Relaxed structures: Im-3m Li(111) on P63/mmc Tc(0001)

4 cells of Li(111) on 13 of Tc(0001), with [01-1] along [7-5-20]; the film is strained by +0.3% and +0.3% in the plane and +0.0% along its normal. The learned potential PET-MAD placed the film on the substrate, for up to three pairs of terminations. DFT then relaxed up to 6 Å on each side of the interface, with the rest of the substrate held and the rest of the film rigid, and the same atoms of each slab alone.

The interface (Li48Tc78), relaxed in r2SCAN+rVV10:
126
Lattice="-2.7333 9.4685 0 -6.8333 -7.1014 0 0 0 35.84" pbc="T T F"
Tc -6.828 -5.52 6.511
Tc -5.462 -3.153 6.511
Tc -6.828 -0.786 6.511
Tc -4.095 -0.786 6.511
Tc -1.362 -0.786 6.511
Tc -8.195 1.581 6.511
Tc -5.462 1.581 6.511
Tc -2.728 1.581 6.511
Tc -6.828 3.948 6.511
Tc -4.095 3.948 6.511
Tc -1.361 3.948 6.511
Tc -5.462 6.315 6.511
Tc -2.728 6.315 6.511
Tc -6.828 -3.939 8.609
Tc -4.094 -3.939 8.609
Tc -8.194 -1.572 8.609
Tc -5.461 -1.572 8.609
Tc -2.728 -1.572 8.609
Tc -6.828 0.795 8.609
Tc -4.094 0.795 8.609
Tc -1.361 0.795 8.609
Tc -8.194 3.162 8.609
Tc -5.461 3.162 8.609
Tc -2.728 3.162 8.609
Tc -4.094 5.529 8.609
Tc -2.728 7.896 8.609
Tc -6.832 -5.525 10.817
Tc -5.466 -3.158 10.817
Tc -6.832 -0.791 10.817
Tc -4.099 -0.791 10.817
Tc -1.366 -0.791 10.817
Tc -8.199 1.576 10.817
Tc -5.466 1.576 10.817
Tc -2.732 1.576 10.817
Tc -6.832 3.943 10.817
Tc -4.099 3.943 10.817
Tc -1.366 3.943 10.817
Tc -5.466 6.31 10.817
Tc -2.732 6.311 10.817
Tc -6.836 -3.952 12.922
Tc -4.106 -3.963 12.924
Tc -8.201 -1.587 12.918
Tc -5.47 -1.591 12.919
Tc -2.733 -1.59 12.915
Tc -6.838 0.777 12.924
Tc -4.101 0.779 12.918
Tc -1.366 0.783 12.916
Tc -8.196 3.145 12.925
Tc -5.472 3.149 12.924
Tc -2.734 3.15 12.918
Tc -4.101 5.512 12.925
Tc -2.732 7.879 12.917
Tc -6.83 -5.515 15.206
Tc -5.466 -3.153 15.221
Tc -6.846 -0.791 15.218
Tc -4.114 -0.787 15.193
Tc -1.37 -0.781 15.196
Tc -8.213 1.594 15.222
Tc -5.484 1.594 15.202
Tc -2.746 1.591 15.196
Tc -4.113 3.94 15.219
Tc -1.381 3.959 15.221
Tc -5.48 6.311 15.204
Tc -2.734 6.319 15.216
Tc -6.84 3.954 15.255
Tc -6.813 -3.918 17.244
Tc -2.709 -1.578 17.231
Tc -4.125 0.745 17.229
Tc -6.889 0.798 17.244
Tc -1.4 0.816 17.225
Tc -4.101 5.466 17.235
Tc -4.048 -3.914 17.304
Tc -8.213 -1.577 17.311
Tc -5.465 -1.566 17.271
Tc -5.483 3.069 17.297
Tc -2.735 3.134 17.281
Tc -8.278 3.197 17.307
Tc -2.773 7.882 17.267
Li -4.336 6.619 19.543
Li -6.672 -2.186 19.596
Li -3.865 -1.348 19.594
Li -1.099 -0.322 19.594
Li -8.491 0.073 19.614
Li -5.773 0.386 19.555
Li -3.348 1.614 19.587
Li -0.876 2.38 19.552
Li -2.669 4.464 19.62
Li -5.098 -4.285 19.712
Li -7.417 2.467 19.689
Li -5.276 4.143 19.701
Li -6.645 -6.301 21.753
Li -3.427 -2.985 21.765
Li -4.939 2.043 21.769
Li -8.175 -1.597 21.856
Li -5.43 -0.85 22.337
Li -2.061 2.707 22.32
Li -3.42 7.466 22.329
Li -6.828 3.91 22.578
Li -2.722 -0.036 23.012
Li -6.182 -3.575 23.227
Li -7.511 1.101 23.25
Li -4.046 4.703 23.22
Li -6.821 -6.359 24.586
Li -3.404 -2.808 24.586
Li -8.188 -1.624 24.586
Li -4.771 1.926 24.586
Li -5.453 -0.829 25.456
Li -2.037 2.722 25.456
Li -6.82 3.905 25.456
Li -3.403 7.456 25.456
Li -6.138 -3.588 26.587
Li -2.722 -0.037 26.587
Li -7.505 1.147 26.587
Li -4.088 4.697 26.587
Li -6.821 -6.352 27.617
Li -3.405 -2.801 27.617
Li -8.188 -1.618 27.617
Li -4.771 1.933 27.617
Li -5.458 -0.823 28.271
Li -2.041 2.728 28.271
Li -6.825 3.912 28.271
Li -3.408 7.462 28.271
Li -6.14 -3.582 29.604
Li -2.724 -0.031 29.604
Li -7.507 1.152 29.604
Li -4.09 4.703 29.604

The strained slab of Im-3m Li(111) alone (Li48), relaxed in r2SCAN+rVV10:
48
Lattice="-2.7333 9.4685 0 -6.8333 -7.1014 0 0 0 25.6" pbc="T T F"
Li -6.813 -6.36 7.222
Li -3.397 -2.809 7.222
Li -8.18 -1.626 7.222
Li -4.763 1.925 7.222
Li -5.448 -0.839 8.449
Li -2.031 2.711 8.449
Li -6.815 3.895 8.449
Li -3.398 7.446 8.449
Li -6.132 -3.602 9.146
Li -2.715 -0.051 9.146
Li -7.498 1.133 9.146
Li -4.082 4.683 9.146
Li -6.815 -6.362 10.252
Li -3.399 -2.812 10.252
Li -8.182 -1.628 10.252
Li -4.765 1.923 10.252
Li -5.45 -0.843 11.317
Li -2.034 2.708 11.317
Li -6.817 3.891 11.317
Li -3.4 7.442 11.317
Li -6.134 -3.603 12.234
Li -2.718 -0.053 12.234
Li -7.501 1.131 12.234
Li -4.084 4.682 12.234
Li -6.819 -6.367 13.316
Li -3.402 -2.816 13.316
Li -8.186 -1.632 13.316
Li -4.769 1.918 13.316
Li -5.451 -0.837 14.186
Li -2.034 2.713 14.186
Li -6.818 3.897 14.186
Li -3.401 7.448 14.186
Li -6.136 -3.596 15.316
Li -2.72 -0.045 15.316
Li -7.503 1.138 15.316
Li -4.086 4.689 15.316
Li -6.819 -6.36 16.347
Li -3.402 -2.809 16.347
Li -8.186 -1.626 16.347
Li -4.769 1.925 16.347
Li -5.456 -0.831 17.001
Li -2.039 2.72 17.001
Li -6.822 3.904 17.001
Li -3.406 7.454 17.001
Li -6.138 -3.59 18.334
Li -2.721 -0.04 18.334
Li -7.505 1.144 18.334
Li -4.088 4.695 18.334
